Relaxed point defects in Mg6Se5S (C2/m)

Each is one defect in a periodic cell, named by the atoms that it adds and removes. Nearby atoms may have rearranged, and its site needn't be the most stable one. Unless it was free, the lattice is the bulk crystal's, which may come from another functional.

One S vacancy (Mg24S3Se20, charge +2), loosely relaxed in r2SCAN:
47
Lattice="-5.5423 5.7593 6.2666 -5.5423 -5.7593 6.2666 7.7581 5.7593 6.2693" pbc="T T T"
Se -1.107 1.985 3.131
Mg 0.114 -0.003 4.635
Mg -3.348 -1.885 4.678
Mg -3.347 1.882 4.679
Mg 0.101 3.648 4.879
Se -2.114 -0.002 6.198
Se -2.201 3.859 6.219
Se 4.367 3.892 6.212
Se -5.556 -1.9 6.31
Se -5.554 1.897 6.311
Se 1.179 1.864 6.322
Se 7.661 5.757 6.335
Mg -4.22 -0.002 7.636
Mg -1.161 5.758 7.845
Mg -4.405 -3.875 7.854
Mg -1.057 -1.868 7.871
Mg -1.058 1.865 7.872
Mg -4.405 3.872 7.855
Mg 2.233 3.908 7.865
Mg 5.429 5.757 7.898
Se -3.393 -1.887 9.374
S 0.002 -0.002 9.398
Se -3.393 1.884 9.375
Se 3.397 1.886 9.428
Se -6.649 3.77 9.396
Se 0.002 3.829 9.398
S -3.317 5.758 9.398
S 3.321 5.758 9.407
Se 0.002 7.686 9.397
Mg -2.199 -0.002 10.875
Mg 1.058 1.865 10.928
Mg -2.226 3.905 10.936
Mg -2.226 7.611 10.935
Mg 1.057 9.65 10.928
Mg 1.161 5.758 10.953
Mg -5.441 2.11 11.147
Mg -9.074 -0.001 11.16
Se -4.496 -0.001 12.464
Se -7.742 1.897 12.485
Se -1.174 1.863 12.479
Se -4.364 3.892 12.588
Se -1.044 5.759 12.601
Mg -0.101 3.647 13.919
Mg -0.101 7.87 13.918
Mg -3.31 1.85 14.132
Mg -3.339 5.756 14.195
Se -2.145 3.869 15.698

One S vacancy (Mg24S3Se20, charge -2), relaxed in r2SCAN:
47
Lattice="-5.5423 5.7593 6.2666 -5.5423 -5.7593 6.2666 7.7581 5.7593 6.2693" pbc="T T T"
Se -1.105 1.76 3.133
Mg -0.167 3.967 4.435
Mg -3.334 -1.854 4.666
Mg 0.048 -0.002 4.713
Mg -3.335 1.854 4.679
Se -5.502 -1.927 6.246
Se -2.234 -0.004 6.299
Se -5.516 1.898 6.279
Se 1.096 1.938 6.254
Se 4.451 3.821 6.278
Se -2.237 3.858 6.252
Mg -1.082 -1.87 7.838
Mg -1.096 1.869 7.831
Mg 2.228 3.897 7.81
Mg -1.17 5.761 7.838
Mg 5.5 5.759 7.821
Mg -4.422 -3.906 7.865
Mg -4.419 3.899 7.854
Mg -4.702 -0.036 8.027
Se -3.262 -1.949 9.395
S 0.002 0 9.401
Se -3.308 1.92 9.387
Se 3.266 1.945 9.403
Se -0.01 3.826 9.397
Se -6.649 3.997 9.397
S -3.286 5.753 9.43
S 3.291 5.765 9.366
Se 0.014 7.688 9.404
Mg -5.749 1.78 10.716
Mg -8.619 0.033 10.788
Mg -2.164 -0.004 10.964
Mg 1.088 1.87 10.962
Mg -2.239 3.887 10.985
Mg 1.176 5.754 10.962
Mg -2.226 7.619 10.988
Mg 1.1 9.644 10.967
Se -4.496 0.002 12.473
Se -1.095 1.932 12.538
Se -4.444 3.824 12.527
Se -7.793 1.924 12.553
Se -1.041 5.753 12.591
Mg -3.303 1.869 14.078
Mg -3.376 5.759 14.101
Mg 0.212 3.976 14.353
Mg 0.17 7.547 14.366
Se -2.23 3.834 15.678
Se -3.3 5.757 18.765

One S vacancy (Mg24S3Se20, charge -1, atomic moments summing to 0.3 μB), relaxed in r2SCAN:
47
Lattice="-5.5423 5.7593 6.2666 -5.5423 -5.7593 6.2666 7.7581 5.7593 6.2693" pbc="T T T"
Se -1.103 1.841 3.133
Mg -0.109 3.947 4.556
Mg -3.336 -1.866 4.669
Mg 0.047 -0.003 4.689
Mg -3.337 1.864 4.669
Se -5.522 -1.917 6.263
Se -2.237 -0.001 6.287
Se -5.522 1.91 6.27
Se 1.104 1.936 6.252
Se -2.232 3.847 6.26
Se 4.443 3.821 6.281
Mg -1.08 -1.871 7.841
Mg -1.081 1.868 7.84
Mg 2.243 3.887 7.835
Mg -1.166 5.758 7.846
Mg 5.497 5.76 7.846
Mg -4.418 -3.895 7.862
Mg -4.417 3.891 7.862
Mg -4.608 -0.007 7.953
Se -3.308 -1.926 9.399
S 0.003 -0.002 9.4
Se -3.316 1.916 9.397
Se 3.313 1.922 9.4
Se 0 3.826 9.4
Se -6.65 3.915 9.397
S -3.303 5.758 9.406
S 3.305 5.758 9.394
Se 0.004 7.689 9.399
Mg -5.664 1.802 10.819
Mg -8.697 0.007 10.853
Mg -2.149 -0.001 10.959
Mg 1.083 1.868 10.958
Mg -2.243 3.885 10.962
Mg 1.169 5.757 10.954
Mg -2.239 7.628 10.964
Mg 1.085 9.646 10.959
Se -11.059 -0.002 12.509
Se -4.459 0 12.502
Se -7.775 1.914 12.535
Se -1.1 1.936 12.545
Se -4.439 3.819 12.521
Se -1.08 5.756 12.564
Mg -3.296 1.871 14.104
Mg -3.389 5.757 14.107
Mg 0.122 3.952 14.247
Mg 0.115 7.566 14.246
Se -2.222 3.842 15.669

One Se vacancy (Mg24S4Se19, charge +2), loosely relaxed in r2SCAN:
47
Lattice="-5.5423 5.7593 6.2666 -5.5423 -5.7593 6.2666 7.7581 5.7593 6.2693" pbc="T T T"
Se -1.085 1.953 3.068
Mg -3.147 -1.862 4.488
Mg 0.071 -0.006 4.685
Mg -3.353 1.87 4.674
Mg -0.019 3.885 4.672
Se -2.313 -0.037 6.234
Se 1.107 1.907 6.263
Se -2.202 3.837 6.259
Se 4.419 3.838 6.26
Mg -1.115 -1.867 7.792
Mg -1.08 1.885 7.834
Mg -4.35 3.879 7.82
Mg -1.146 5.744 7.843
Mg 5.491 5.767 7.84
Mg 2.237 3.886 7.853
Mg -4.297 -4.086 8.009
Mg -4.402 0.198 8.023
Se -3.401 -1.916 9.31
S -0.063 -0.039 9.348
Se -6.565 3.838 9.331
Se -0.062 7.726 9.347
S -6.639 -0.022 9.352
Se -3.261 1.971 9.445
S -3.263 5.718 9.438
S 3.31 5.742 9.435
Se 3.304 1.951 9.454
Se 0.076 3.845 9.481
Mg 0.971 1.672 10.782
Mg 1.075 5.951 10.773
Mg -2.179 -0.012 10.945
Mg -8.821 0.005 10.952
Mg -5.561 1.888 10.968
Mg -2.213 3.891 10.997
Mg -2.249 7.641 10.957
Mg 1.028 9.64 10.971
Se -4.432 0.01 12.529
Se 2.217 0.059 12.533
Se -7.845 1.968 12.498
Se -4.436 3.843 12.526
Se 2.218 7.583 12.524
Se -1.024 1.97 12.558
Se -1.013 5.718 12.553
Mg -3.307 1.89 14.087
Mg -3.399 5.751 14.106
Mg 0.031 7.626 14.114
Mg -0.179 3.895 14.302
Se -2.302 3.837 15.724

One Se vacancy (Mg24S4Se19, charge -2), relaxed in r2SCAN:
47
Lattice="-5.5423 5.7593 6.2666 -5.5423 -5.7593 6.2666 7.7581 5.7593 6.2693" pbc="T T T"
Mg -0.119 0.119 4.416
Mg -0.224 3.757 4.41
Mg -3.124 1.896 4.499
Mg -3.342 -1.894 4.675
Se -2.246 0.019 6.247
Se 1.039 1.924 6.192
Se -5.522 -1.943 6.283
Se -2.246 3.829 6.267
Se 4.456 3.851 6.284
Se 1.087 5.736 6.25
Mg -1.097 -1.876 7.822
Mg -1.085 1.869 7.837
Mg 2.247 3.903 7.813
Mg -1.182 5.759 7.838
Mg -4.508 0.025 7.864
Mg -4.417 3.864 7.861
Mg -4.622 -3.912 8.021
Mg 5.686 5.88 8.099
Se -3.309 -1.93 9.382
S -0.011 -0.017 9.394
S -6.652 0.162 9.396
Se -3.278 1.915 9.438
Se 3.277 1.923 9.363
Se -6.651 3.683 9.396
Se 0.007 3.845 9.398
S -3.285 5.741 9.389
S 3.319 5.759 9.417
Se -0.002 7.678 9.396
Mg -8.792 0.023 10.924
Mg -2.157 -0.012 10.99
Mg -5.587 1.861 10.98
Mg 1.081 1.866 10.958
Mg -2.236 3.897 10.986
Mg 1.185 5.758 10.963
Mg -2.237 7.622 10.981
Mg 1.084 9.639 10.966
Se -11.048 0.002 12.52
Se -4.458 3.853 12.506
Se 2.245 7.677 12.496
Se -7.791 1.918 12.567
Se -1.039 1.916 12.604
Se -1.087 5.732 12.555
Mg -3.303 1.867 14.085
Mg -3.397 5.754 14.072
Mg 0.042 7.622 14.083
Mg 0.192 3.761 14.395
Se -2.271 3.85 15.678

One Se vacancy (Mg24S4Se19, charge -1, atomic moments summing to 0.3 μB), relaxed in r2SCAN:
47
Lattice="-5.5423 5.7593 6.2666 -5.5423 -5.7593 6.2666 7.7581 5.7593 6.2693" pbc="T T T"
Mg -0.06 0.092 4.517
Mg -0.153 3.77 4.503
Mg -3.203 1.88 4.554
Mg -3.341 -1.884 4.671
Se -5.511 1.921 6.24
Se 1.075 1.919 6.212
Se 1.094 5.734 6.243
Se -5.527 -5.748 6.271
Se -5.528 -1.943 6.279
Se -2.233 0.015 6.251
Se -2.233 3.819 6.253
Se 4.449 3.857 6.287
Mg -1.087 -1.877 7.832
Mg -1.077 1.869 7.845
Mg 2.247 3.896 7.832
Mg -1.176 5.76 7.834
Mg -4.509 0.012 7.861
Mg -4.417 3.873 7.856
Mg -4.55 -3.894 7.97
Mg 5.609 5.856 8.013
Se -3.324 -1.925 9.392
S -0.002 -0.016 9.397
S -6.653 0.078 9.395
Se -3.297 1.917 9.41
Se 3.295 1.919 9.389
Se -6.649 3.755 9.397
Se 0.001 3.851 9.398
S -3.322 5.756 9.396
S 3.327 5.764 9.405
Se -0.001 7.674 9.397
Mg -8.793 0.012 10.933
Mg -2.16 -0.009 10.969
Mg -5.589 1.864 10.959
Mg 1.074 1.868 10.951
Mg -2.243 3.894 10.966
Mg 1.175 5.76 10.963
Mg -2.226 7.631 10.971
Mg 1.082 9.64 10.962
Se -4.451 3.857 12.507
Se -7.792 1.921 12.554
Se -1.077 1.917 12.583
Se -1.095 5.735 12.555
Mg -3.317 1.872 14.093
Mg -3.386 5.753 14.093
Mg 0.045 7.626 14.103
Mg 0.138 3.777 14.29
Se -2.229 3.841 15.671

One interstitial S atom (Mg24S5Se20, charge -2), relaxed in r2SCAN:
49
Lattice="-5.5423 5.7593 6.2666 -5.5423 -5.7593 6.2666 7.7581 5.7593 6.2693" pbc="T T T"
S 0.26 -0.002 2.38
Se -1.448 2.25 3.32
Mg -3.495 -1.926 4.71
Mg 0.064 0.001 4.738
Mg -3.495 1.922 4.71
Mg -0.063 3.9 4.702
Se -2.266 -0.001 6.242
Se 1.088 1.933 6.238
Se 4.473 3.898 6.248
Se 1.11 5.758 6.272
Se -2.238 3.908 6.351
Mg -4.406 3.774 7.746
Mg -4.399 -3.778 7.755
Mg -1.137 -1.9 7.795
Mg -1.139 1.897 7.796
Mg 2.304 3.892 7.831
Mg -4.484 -0.002 7.888
Mg -1.13 5.758 7.939
Mg 5.659 5.758 8.042
S -0.167 -0.001 9.249
Se 3.253 1.898 9.275
Se -3.345 -1.946 9.415
Se -3.347 1.946 9.414
Se 0.12 3.773 9.367
S 3.293 5.757 9.399
Se 0.122 7.742 9.365
S -6.598 -0.002 9.459
Se -6.991 3.505 9.585
S -2.654 5.762 9.776
Mg -8.804 -0.002 10.838
Mg 1.028 1.814 10.786
Mg 1.027 9.701 10.783
Mg -2.178 0 10.914
Mg 1.121 5.757 10.905
Mg -5.605 1.857 10.968
Mg -2.118 3.832 11.039
Mg -2.116 7.687 11.043
Se -1.069 1.859 12.515
Se -4.454 3.827 12.502
Se -7.779 1.849 12.617
Se 2.185 3.843 12.554
Se -0.992 5.756 12.64
Se 2.184 7.668 12.553
Mg -3.237 1.864 14.097
Mg -3.466 5.757 14.106
Mg -0.006 3.931 14.164
Mg -0.007 7.583 14.163
Se -2.288 3.857 15.542
Se -3.332 5.756 18.26

One interstitial S atom (Mg24S5Se20, charge -1, atomic moments summing to 0.6 μB), loosely relaxed in r2SCAN:
49
Lattice="-5.5423 5.7593 6.2666 -5.5423 -5.7593 6.2666 7.7581 5.7593 6.2693" pbc="T T T"
Se -1.363 2.038 3.153
Mg -3.48 -1.893 4.652
Mg -0.165 -0.001 4.749
Mg -3.48 1.891 4.652
Mg -0.075 3.849 4.674
Se 1.074 1.901 6.206
Se 4.398 3.861 6.244
Se -2.305 -0.002 6.261
Se -2.274 3.853 6.292
Mg -4.557 -3.774 7.709
Mg -4.558 3.774 7.71
Mg -1.034 5.757 7.743
Mg -1.125 -1.907 7.823
Mg -1.125 1.904 7.823
Mg 2.279 3.863 7.843
Mg -4.536 -0.001 7.883
Mg 5.538 5.758 7.892
S -4.492 5.76 8.984
S -0.124 -0.001 9.294
Se 0.163 3.715 9.346
Se 0.162 7.8 9.346
Se -3.371 -1.961 9.385
Se 3.279 1.853 9.386
Se -3.371 1.958 9.384
Se -6.905 3.718 9.42
S 3.278 5.757 9.383
S -6.616 -0.001 9.47
S -2.249 5.756 9.779
Mg 1.022 1.813 10.845
Mg 1.022 9.702 10.846
Mg -8.841 -0.002 10.947
Mg -2.201 -0.002 10.877
Mg -5.616 1.908 10.941
Mg 1.019 5.758 10.875
Mg -2.181 3.769 11.058
Mg -2.18 7.744 11.057
Se 2.053 -0.002 12.328
Se -4.431 -0.001 12.496
Se -1.144 1.896 12.512
Se -4.468 3.857 12.474
Se 2.159 3.856 12.524
Se 2.16 7.661 12.524
Se -7.816 1.903 12.558
Se -1.039 5.758 12.706
Mg -3.264 1.892 14.109
Mg -3.439 5.759 14.081
Mg -0.011 3.938 14.186
Mg -0.01 7.578 14.185
Se -2.266 3.902 15.651

One interstitial Se atom (Mg24S4Se21, charge -2), relaxed in r2SCAN:
49
Lattice="-5.5423 5.7593 6.2666 -5.5423 -5.7593 6.2666 7.7581 5.7593 6.2693" pbc="T T T"
Se 0.264 -0.002 2.378
Se -1.469 2.266 3.338
Mg -3.509 -1.931 4.706
Mg -3.509 1.927 4.705
Mg -0.058 3.897 4.701
Mg -0.002 0.001 4.831
Se 1.093 1.937 6.242
Se 4.477 3.898 6.243
Se -2.289 -0.001 6.261
Se -2.211 3.909 6.349
Se 1.116 5.758 6.271
Mg -4.358 -3.698 7.714
Mg -4.364 3.695 7.705
Mg -1.131 -1.907 7.801
Mg -1.132 1.904 7.802
Mg 2.299 3.886 7.825
Mg -4.494 -0.002 7.901
Mg -1.122 5.758 7.937
Mg 5.551 5.758 8.059
S -0.169 -0.001 9.241
Se 3.253 1.902 9.261
Se -3.338 -1.938 9.423
Se -3.339 1.939 9.421
Se 0.127 3.766 9.369
S 3.279 5.757 9.401
Se 0.129 7.75 9.367
S -6.589 -0.002 9.456
Se -7.011 3.489 9.604
S -2.614 5.762 9.784
Mg -8.785 -0.001 10.821
Mg 1.033 1.804 10.78
Mg 1.032 9.71 10.778
Mg -2.17 0 10.915
Mg 1.094 5.757 10.898
Mg -5.599 1.86 10.967
Mg -2.118 3.833 11.044
Mg -2.117 7.686 11.048
Se -1.066 1.859 12.509
Se -4.449 3.823 12.507
Se 2.177 3.858 12.545
Se 2.176 7.653 12.544
Se -7.754 1.847 12.616
Se -0.988 5.756 12.649
Mg -3.243 1.87 14.091
Mg -3.463 5.757 14.111
Mg -0.007 3.927 14.165
Mg -0.008 7.587 14.165
Se -2.287 3.852 15.529
Se -3.298 5.756 18.219

One interstitial Se atom (Mg24S4Se21, charge -1, atomic moments summing to 0.6 μB), relaxed in r2SCAN:
49
Lattice="-5.5423 5.7593 6.2666 -5.5423 -5.7593 6.2666 7.7581 5.7593 6.2693" pbc="T T T"
Se -1.358 2.029 3.153
Mg -3.494 -1.878 4.64
Mg -3.494 1.876 4.64
Mg -0.065 3.847 4.668
Mg -0.213 -0.001 4.817
Se 1.068 1.899 6.212
Se 4.405 3.872 6.244
Se -2.337 -0.002 6.285
Se -2.259 3.847 6.277
Mg -4.563 -3.699 7.652
Mg -4.563 3.698 7.652
Mg -1.032 5.756 7.698
Mg -1.13 -1.904 7.832
Mg -1.13 1.902 7.832
Mg 2.289 3.867 7.839
Mg -4.555 -0.001 7.89
Mg 5.512 5.758 7.902
Se -4.404 5.759 9.01
S -0.125 -0.001 9.292
Se 0.189 3.673 9.32
Se 0.187 7.843 9.322
Se -3.373 -1.954 9.379
Se 3.287 1.86 9.399
Se -3.373 1.951 9.378
Se -6.899 3.729 9.419
S 3.277 5.758 9.373
S -6.607 -0.001 9.481
S -2.073 5.755 9.834
Mg 1.032 1.805 10.848
Mg 0.896 5.757 10.832
Mg 1.032 9.71 10.849
Mg -8.842 -0.001 10.944
Mg -2.207 -0.002 10.87
Mg -5.607 1.909 10.935
Mg -2.217 3.737 11.07
Mg -2.214 7.776 11.069
Se 2.043 -0.002 12.355
Se -4.428 -0.001 12.49
Se -7.801 1.909 12.544
Se -1.137 1.884 12.51
Se -4.475 3.858 12.48
Se 2.129 3.902 12.498
Se 2.13 7.614 12.498
Se -1.047 5.759 12.751
Mg -3.254 1.889 14.106
Mg -3.433 5.759 14.099
Mg -0.008 3.941 14.205
Mg -0.008 7.576 14.206
Se -2.256 3.896 15.665

One interstitial Mg atom (Mg25S4Se20, charge +2), loosely relaxed in r2SCAN:
49
Lattice="-5.5423 5.7593 6.2666 -5.5423 -5.7593 6.2666 7.7581 5.7593 6.2693" pbc="T T T"
Se -1.068 1.925 3.096
Mg -3.372 1.801 4.197
Mg -3.398 -1.905 4.66
Mg 0.088 0.032 4.692
Mg -0.026 3.862 4.712
Se -2.163 -0.021 6.224
Se 1.157 1.931 6.25
Se 4.462 3.815 6.26
Se -2.219 3.945 6.28
Mg -3.306 1.938 7.028
Mg -4.365 -3.852 7.831
Mg 2.26 3.887 7.81
Mg 5.47 5.74 7.8
Mg -1.056 -1.906 7.875
Mg -1.134 5.807 7.882
Mg -4.758 -0.309 8.049
Mg -0.649 1.811 8.036
Mg -4.555 4.274 8.052
S 3.298 5.703 9.341
Se -3.307 -1.928 9.425
S 0.038 -0.053 9.439
S -6.729 -0.014 9.446
Se -3.333 1.922 9.441
Se 3.289 1.915 9.398
Se -6.685 3.85 9.419
Se 0.007 3.862 9.42
Se 0.025 7.674 9.402
S -3.297 5.828 9.453
Mg -8.878 0.032 10.935
Mg 1.17 5.729 10.921
Mg 1.098 9.642 10.95
Mg -2.142 -0.038 10.979
Mg -5.62 1.873 10.973
Mg 1.062 1.878 10.974
Mg -2.224 3.922 10.979
Mg -2.175 7.648 10.972
Se -4.445 -0.008 12.512
Se 2.202 0.024 12.524
Se -7.766 1.941 12.538
Se -1.13 1.919 12.524
Se -4.441 3.846 12.512
Se 2.202 3.816 12.518
Se -1.083 5.765 12.535
Se 2.176 7.636 12.517
Mg -3.345 1.88 14.051
Mg -0.021 3.871 14.086
Mg -3.33 5.729 14.082
Mg -0.02 7.632 14.166
Se -2.239 3.844 15.644

One interstitial Mg atom (Mg25S4Se20, charge +1, atomic moments summing to 0.3 μB), relaxed in r2SCAN:
49
Lattice="-5.5423 5.7593 6.2666 -5.5423 -5.7593 6.2666 7.7581 5.7593 6.2693" pbc="T T T"
Se 0.002 0.002 0.006
Se -1.021 1.924 3.058
Mg -3.376 1.806 3.998
Mg -3.361 -1.873 4.7
Mg 0.049 0.022 4.717
Mg -0.052 3.867 4.723
Se 4.428 3.828 6.25
Se 1.127 1.932 6.277
Se -2.073 -0.139 6.363
Se -2.13 4.049 6.392
Mg -3.316 1.942 6.693
Mg -4.352 -3.853 7.831
Mg 2.237 3.872 7.799
Mg 5.488 5.712 7.782
Mg -1.036 -1.935 7.915
Mg -1.111 5.847 7.925
Mg -4.715 -0.237 8.047
Mg -0.754 1.802 8.047
Mg -4.496 4.217 8.073
Se -3.35 1.931 9.304
S 3.272 5.657 9.301
Se 3.303 1.919 9.422
Se -6.682 3.866 9.437
Se 0.028 3.852 9.449
Se 0.031 7.68 9.423
Se -3.329 -1.942 9.454
S -6.716 -0.035 9.465
S 0.057 -0.039 9.474
S -3.315 5.843 9.484
Mg -2.155 -0.021 10.95
Mg -8.842 0.001 10.967
Mg -5.615 1.875 10.952
Mg 1.09 1.874 10.989
Mg -2.233 3.904 10.954
Mg 1.175 5.743 10.958
Mg -2.204 7.648 10.994
Mg 1.107 9.626 10.991
Se -4.423 0.018 12.491
Se -7.772 1.943 12.529
Se -1.116 1.915 12.517
Se -4.42 3.815 12.497
Se 2.212 3.827 12.536
Se -1.118 5.75 12.527
Se 2.019 7.631 12.622
Mg -3.34 1.883 14.033
Mg -0.007 3.895 14.079
Mg -3.356 5.747 14.074
Mg -0.058 7.627 14.197
Se -2.27 3.899 15.61

S in place of one Mg atom (Mg23S5Se20, charge +2), loosely relaxed in r2SCAN:
48
Lattice="-5.5423 5.7593 6.2666 -5.5423 -5.7593 6.2666 7.7581 5.7593 6.2693" pbc="T T T"
Se -1.094 1.892 3.136
Mg -3.347 -1.954 4.647
Mg -3.349 1.951 4.648
Mg -0.058 3.923 4.645
S -0.014 0.002 4.861
Se -1.995 0 6.123
Se 1.043 1.781 6.141
Se -2.205 3.82 6.249
Se -5.487 -1.907 6.29
Se -5.487 1.903 6.288
Se 4.396 3.809 6.259
Mg -1.13 5.758 7.802
Mg 5.518 5.756 7.831
Mg -4.382 -3.913 7.851
Mg -1.073 -1.914 7.914
Mg -1.076 1.911 7.918
Mg -4.383 3.908 7.851
Mg -4.7 0 7.996
Mg 2.353 4.035 7.971
Se 3.309 1.923 9.349
Se -3.325 -1.885 9.354
S -6.729 -0.001 9.419
S 0.013 -0.001 9.38
Se -3.323 1.883 9.357
Se 0.06 3.838 9.357
Se -6.636 3.856 9.397
S -3.27 5.758 9.366
Se 0.062 7.679 9.357
S 3.391 5.758 9.466
Mg -2.139 -0.001 10.916
Mg -5.597 1.837 10.912
Mg 1.083 1.87 10.941
Mg -2.205 3.905 10.864
Mg -2.204 7.613 10.861
Mg 1.086 9.645 10.941
Mg -8.848 -0.003 10.965
Mg 1.188 5.758 10.98
Se -4.49 3.975 12.411
Se -4.396 -0.002 12.521
Se 2.21 -0.002 12.507
Se -7.747 1.935 12.514
Se -1.145 1.952 12.53
Se -1.104 5.76 12.48
Mg -0.008 3.911 14.058
Mg -0.007 7.609 14.058
Mg -3.19 1.725 14.234
Mg -3.349 5.756 14.152
Se -2.232 3.83 15.612

S in place of one Mg atom (Mg23S5Se20, charge -2), loosely relaxed in r2SCAN:
48
Lattice="-5.5423 5.7593 6.2666 -5.5423 -5.7593 6.2666 7.7581 5.7593 6.2693" pbc="T T T"
Se -1.14 1.85 3.106
Mg -3.318 -1.931 4.712
Mg 0.081 0.055 4.677
Mg -3.276 1.891 4.715
Se -5.528 -1.942 6.336
Se -2.163 -0.036 6.272
Se -5.527 1.846 6.345
Se 1.149 1.859 6.329
Se -2.281 3.818 6.312
Se 4.461 3.841 6.313
Se 7.726 5.733 6.303
Se 1.268 5.792 6.467
Mg -1.013 1.914 7.812
Mg -1.111 5.693 7.79
Mg -0.985 -1.925 7.88
Mg -4.284 -0.059 7.87
Mg -4.363 3.838 7.874
Mg 2.21 3.851 7.87
Mg -4.4 -3.86 7.951
Mg 5.504 5.739 7.953
S -7.516 -0.03 9.113
Se -3.053 -2.015 9.354
S 0.026 -0.017 9.439
Se -3.151 1.945 9.419
Se 3.209 1.972 9.442
Se -6.602 3.734 9.442
Se 0.015 3.855 9.448
S -3.357 5.737 9.388
S 3.4 5.71 9.513
Se 0.011 7.583 9.456
S -5.668 -0.265 9.881
Mg -2.243 3.898 10.927
Mg -2.301 7.589 10.941
Mg -2.204 -0.062 10.952
Mg 1.051 1.849 10.962
Mg 1.204 5.727 10.993
Mg 1.037 9.598 10.958
Mg -8.963 -0.077 11.093
Mg -5.416 1.86 11.082
Se -7.74 1.853 12.512
Se -1.104 1.885 12.538
Se -4.426 3.826 12.541
Se -1.179 5.736 12.457
Mg -0.036 7.741 14.029
Mg -0.049 3.696 14.055
Mg -3.391 5.771 14.141
Mg -3.276 1.797 14.229
Se -2.364 3.738 15.701

S in place of one Mg atom (Mg23S5Se20, charge -4), relaxed in r2SCAN:
48
Lattice="-5.5423 5.7593 6.2666 -5.5423 -5.7593 6.2666 7.7581 5.7593 6.2693" pbc="T T T"
Se -1.166 1.895 3.087
Mg -3.284 -1.917 4.702
Mg 0.014 0.082 4.679
Mg -3.272 1.841 4.789
Se 4.316 4.053 6.166
Se -5.486 -1.89 6.282
Se -2.137 -0.064 6.262
Se 1.151 1.914 6.281
Se 7.673 5.769 6.295
Se -2.326 3.656 6.56
Se 1.266 6.072 6.87
Mg -4.466 -3.969 7.84
Mg -0.85 -1.892 7.788
Mg -1.007 1.76 7.869
Mg -4.523 3.817 7.861
Mg 2.147 3.901 7.906
Mg -1.157 5.733 7.896
Mg 5.503 5.833 7.875
Mg -4.829 -0.305 8.346
S -7.147 0.399 8.739
Se -2.976 -2.177 9.061
S 0.152 0.002 9.342
Se 3.228 2.104 9.389
Se -6.637 3.825 9.411
S -3.378 5.699 9.357
Se -3.31 1.737 9.458
Se -0.062 3.828 9.477
Se 0.044 7.708 9.515
S 3.421 5.783 9.563
S -5.433 -0.978 10.64
Mg -7.822 -0.496 10.862
Mg -5.549 1.54 10.935
Mg -2.299 3.805 10.925
Mg -2.335 7.588 10.866
Mg 1.091 9.719 10.943
Mg -3.114 -0.468 11.016
Mg 1.067 1.833 10.953
Mg 1.2 5.789 10.979
Se -1.219 5.768 12.348
Se -7.751 1.709 12.396
Se -4.399 3.846 12.485
Se 2.179 7.764 12.459
Se -1.083 2.02 12.558
Mg -0.253 7.948 13.843
Mg -0.002 3.927 14.019
Mg -3.33 5.854 14.111
Mg -3.046 2.022 14.393
Se -2.124 3.978 15.764

S in place of one Mg atom (Mg23S5Se20, charge +1, atomic moments summing to 0.7 μB), loosely relaxed in r2SCAN:
48
Lattice="-5.5423 5.7593 6.2666 -5.5423 -5.7593 6.2666 7.7581 5.7593 6.2693" pbc="T T T"
Se -1.156 2.054 3.009
Mg -3.333 -1.946 4.609
Mg -3.331 1.963 4.628
Mg -0.078 3.93 4.607
S -0.077 0.116 4.934
Se -1.994 0.013 6.136
Se 1.028 1.748 6.141
Se -5.456 -1.875 6.248
Se 4.384 3.8 6.249
Se 1.127 5.685 6.244
Se -5.479 1.901 6.276
Se -2.193 3.808 6.262
Mg -1.14 5.753 7.822
Mg 5.531 5.775 7.842
Mg -4.396 -3.914 7.863
Mg -1.011 -1.952 7.884
Mg -1.083 1.919 7.947
Mg -4.392 3.916 7.875
Mg -4.709 0.004 7.999
Mg 2.348 4.062 7.981
Se -3.308 -1.892 9.339
Se 3.276 1.92 9.329
S -3.239 5.754 9.343
S -6.722 0.044 9.426
S 0.004 -0.018 9.369
Se -3.326 1.877 9.357
Se -6.668 3.828 9.361
Se 0.053 3.831 9.375
S 3.384 5.804 9.428
Se 0.048 7.649 9.402
Mg -2.202 7.592 10.847
Mg -2.147 -0.01 10.922
Mg 1.093 1.861 10.937
Mg -2.258 3.904 10.914
Mg 1.083 9.636 10.942
Mg -8.834 -0.005 10.962
Mg -5.577 1.89 10.953
Mg 1.191 5.767 10.97
Se -7.757 1.93 12.512
Se -1.093 1.916 12.49
Se -1.1 5.762 12.505
Se -4.354 3.69 12.595
Mg -0.019 3.921 14.043
Mg -3.232 1.825 14.142
Mg -3.365 5.673 14.132
Mg 0.009 7.648 14.086
Se -2.22 3.854 15.67
Se -3.32 5.749 18.776

S in place of one Mg atom (Mg23S5Se20, charge -1, atomic moments summing to 0.6 μB), loosely relaxed in r2SCAN:
48
Lattice="-5.5423 5.7593 6.2666 -5.5423 -5.7593 6.2666 7.7581 5.7593 6.2693" pbc="T T T"
Se -1.153 1.837 3.098
Mg -3.33 -1.923 4.709
Mg 0.084 0.06 4.673
Mg -3.282 1.895 4.7
Se -5.523 -1.936 6.348
Se -2.166 -0.033 6.256
Se -5.527 1.852 6.333
Se 1.15 1.862 6.335
Se -2.282 3.81 6.322
Se 4.447 3.839 6.302
Se 7.71 5.732 6.306
Se 1.214 5.795 6.409
Mg -1.003 -1.902 7.845
Mg -4.269 -0.009 7.828
Mg -1.022 1.915 7.81
Mg -1.151 5.696 7.812
Mg -4.417 -3.887 7.928
Mg 2.213 3.83 7.856
Mg -4.365 3.851 7.876
Mg 5.477 5.744 7.942
S -7.397 -0.004 9.201
Se -3.121 -1.996 9.374
S 0.012 -0.015 9.428
Se -3.19 1.936 9.427
Se 3.274 1.929 9.45
Se -6.599 3.741 9.441
Se 0.024 3.84 9.441
S -3.34 5.742 9.407
Se -0.023 7.624 9.437
S 3.349 5.709 9.468
S -5.595 -0.491 9.958
Mg -2.151 -0.036 10.947
Mg -2.229 3.895 10.938
Mg 1.038 9.61 10.948
Mg 1.062 1.853 10.967
Mg 1.194 5.725 10.985
Mg -2.302 7.582 10.981
Mg -8.975 -0.096 11.127
Mg -5.41 1.905 11.063
Se -7.737 1.867 12.518
Se -1.119 1.887 12.53
Se -4.411 3.839 12.544
Se -1.133 5.725 12.501
Mg -0.015 7.75 14.025
Mg -0.065 3.693 14.069
Mg -3.387 5.77 14.146
Mg -3.293 1.843 14.19
Se -2.342 3.748 15.697
